Relaxed structures: Y2Pt2In

Biaxial strain was applied to Y2Pt2In in the (001) plane. Positive strain is tensile. The atoms and the rest of the lattice relaxed, so that the only stress is the imposed one.

Y2Pt2In (P4/mbm), relaxed in r2SCAN+SOC (our DFT code):
{"group": "P4/mbm", "cell": {"a": 7.75, "c": 3.649}, "sites": [["In", "2b", 0, 0, 0.5], ["Pt", "4h", 0.1304, 0.3696, 0.5], ["Y", "4g", 0.1693, 0.6693, 0]]}

Y2Pt2In (P4/mbm), relaxed in HSE06 (our DFT code):
{"group": "P4/mbm", "cell": {"a": 7.781, "c": 3.631}, "sites": [["In", "2b", 0, 0, 0.5], ["Pt", "4h", 0.1296, 0.3704, 0.5], ["Y", "4g", 0.1702, 0.6702, 0]]}

Y2Pt2In (P4/mbm), -1.5% biaxial strain in the (001) plane, relaxed in r2SCAN (our DFT code):
{"group": "P4/mbm", "cell": {"a": 7.649, "c": 3.709}, "sites": [["In", "2b", 0, 0, 0.5], ["Pt", "4h", 0.1308, 0.3692, 0.5], ["Y", "4g", 0.1712, 0.6712, 0]]}

Y2Pt2In (P4/mbm), -1.5% biaxial strain in the (001) plane, relaxed in PBEsol (VASP):
{"group": "P4/mbm", "cell": {"a": 7.579, "c": 3.675}, "sites": [["In", "2b", 0, 0, 0.5], ["Pt", "4h", 0.1307, 0.3693, 0.5], ["Y", "4g", 0.1707, 0.6707, 0]]}

Y2Pt2In (P4/mbm), -1.5% biaxial strain in the (001) plane, relaxed in r2SCAN+SOC (our DFT code):
{"group": "P4/mbm", "cell": {"a": 7.634, "c": 3.718}, "sites": [["In", "2b", 0, 0, 0.5], ["Pt", "4h", 0.1311, 0.3689, 0.5], ["Y", "4g", 0.1699, 0.6699, 0]]}

Y2Pt2In (P4/mbm), -1.5% biaxial strain in the (001) plane, relaxed in HSE06 (our DFT code):
{"group": "P4/mbm", "cell": {"a": 7.664, "c": 3.69}, "sites": [["In", "2b", 0, 0, 0.5], ["Pt", "4h", 0.1303, 0.3697, 0.5], ["Y", "4g", 0.1709, 0.6709, 0]]}

Y2Pt2In (P4/mbm), +1.5% biaxial strain in the (001) plane, relaxed in r2SCAN (our DFT code):
{"group": "P4/mbm", "cell": {"a": 7.882, "c": 3.59}, "sites": [["In", "2b", 0, 0, 0.5], ["Pt", "4h", 0.1294, 0.3706, 0.5], ["Y", "4g", 0.1697, 0.6697, 0]]}

Y2Pt2In (P4/mbm), +1.5% biaxial strain in the (001) plane, relaxed in PBEsol (VASP):
{"group": "P4/mbm", "cell": {"a": 7.81, "c": 3.55}, "sites": [["In", "2b", 0, 0, 0.5], ["Pt", "4h", 0.1292, 0.3708, 0.5], ["Y", "4g", 0.1695, 0.6695, 0]]}

Y2Pt2In (P4/mbm), +1.5% biaxial strain in the (001) plane, relaxed in r2SCAN+SOC (our DFT code):
{"group": "P4/mbm", "cell": {"a": 7.867, "c": 3.596}, "sites": [["In", "2b", 0, 0, 0.5], ["Pt", "4h", 0.1298, 0.3702, 0.5], ["Y", "4g", 0.1686, 0.6686, 0]]}

Y2Pt2In (P4/mbm), +1.5% biaxial strain in the (001) plane, relaxed in HSE06 (our DFT code):
{"group": "P4/mbm", "cell": {"a": 7.898, "c": 3.582}, "sites": [["In", "2b", 0, 0, 0.5], ["Pt", "4h", 0.129, 0.371, 0.5], ["Y", "4g", 0.1695, 0.6695, 0]]}

Y2Pt2In (P4/mbm), +3% biaxial strain in the (001) plane, relaxed in r2SCAN (our DFT code):
{"group": "P4/mbm", "cell": {"a": 7.999, "c": 3.544}, "sites": [["In", "2b", 0, 0, 0.5], ["Pt", "4h", 0.1289, 0.3711, 0.5], ["Y", "4g", 0.1689, 0.6689, 0]]}

Y2Pt2In (P4/mbm), +3% biaxial strain in the (001) plane, relaxed in PBEsol (VASP):
{"group": "P4/mbm", "cell": {"a": 7.925, "c": 3.501}, "sites": [["In", "2b", 0, 0, 0.5], ["Pt", "4h", 0.1285, 0.3715, 0.5], ["Y", "4g", 0.1689, 0.6689, 0]]}

Y2Pt2In (P4/mbm), +3% biaxial strain in the (001) plane, relaxed in r2SCAN+SOC (our DFT code):
{"group": "P4/mbm", "cell": {"a": 7.983, "c": 3.549}, "sites": [["In", "2b", 0, 0, 0.5], ["Pt", "4h", 0.1292, 0.3708, 0.5], ["Y", "4g", 0.168, 0.668, 0]]}

Y2Pt2In (P4/mbm), +3% biaxial strain in the (001) plane, relaxed in HSE06 (our DFT code):
{"group": "P4/mbm", "cell": {"a": 8.014, "c": 3.539}, "sites": [["In", "2b", 0, 0, 0.5], ["Pt", "4h", 0.1284, 0.3716, 0.5], ["Y", "4g", 0.1687, 0.6687, 0]]}

Y2Pt2In (P4/mbm), +3% biaxial strain in the (001) plane, other dimensions held, relaxed in r2SCAN (our DFT code):
{"group": "P4/mbm", "cell": {"a": 7.999, "c": 3.643}, "sites": [["In", "2b", 0, 0, 0.5], ["Pt", "4h", 0.1289, 0.3711, 0.5], ["Y", "4g", 0.1692, 0.6692, 0]]}

Y2Pt2In (P4/mbm), +3% biaxial strain in the (001) plane, other dimensions held, relaxed in PBEsol (VASP):
{"group": "P4/mbm", "cell": {"a": 7.925, "c": 3.606}, "sites": [["In", "2b", 0, 0, 0.5], ["Pt", "4h", 0.1286, 0.3714, 0.5], ["Y", "4g", 0.1691, 0.6691, 0]]}

Y2Pt2In (P4/mbm), +3% biaxial strain in the (001) plane, other dimensions held, relaxed in r2SCAN+SOC (our DFT code):
{"group": "P4/mbm", "cell": {"a": 7.983, "c": 3.649}, "sites": [["In", "2b", 0, 0, 0.5], ["Pt", "4h", 0.1293, 0.3707, 0.5], ["Y", "4g", 0.168, 0.668, 0]]}

Y2Pt2In (P4/mbm), +3% biaxial strain in the (001) plane, other dimensions held, relaxed in HSE06 (our DFT code):
{"group": "P4/mbm", "cell": {"a": 8.014, "c": 3.631}, "sites": [["In", "2b", 0, 0, 0.5], ["Pt", "4h", 0.1285, 0.3715, 0.5], ["Y", "4g", 0.1689, 0.6689, 0]]}
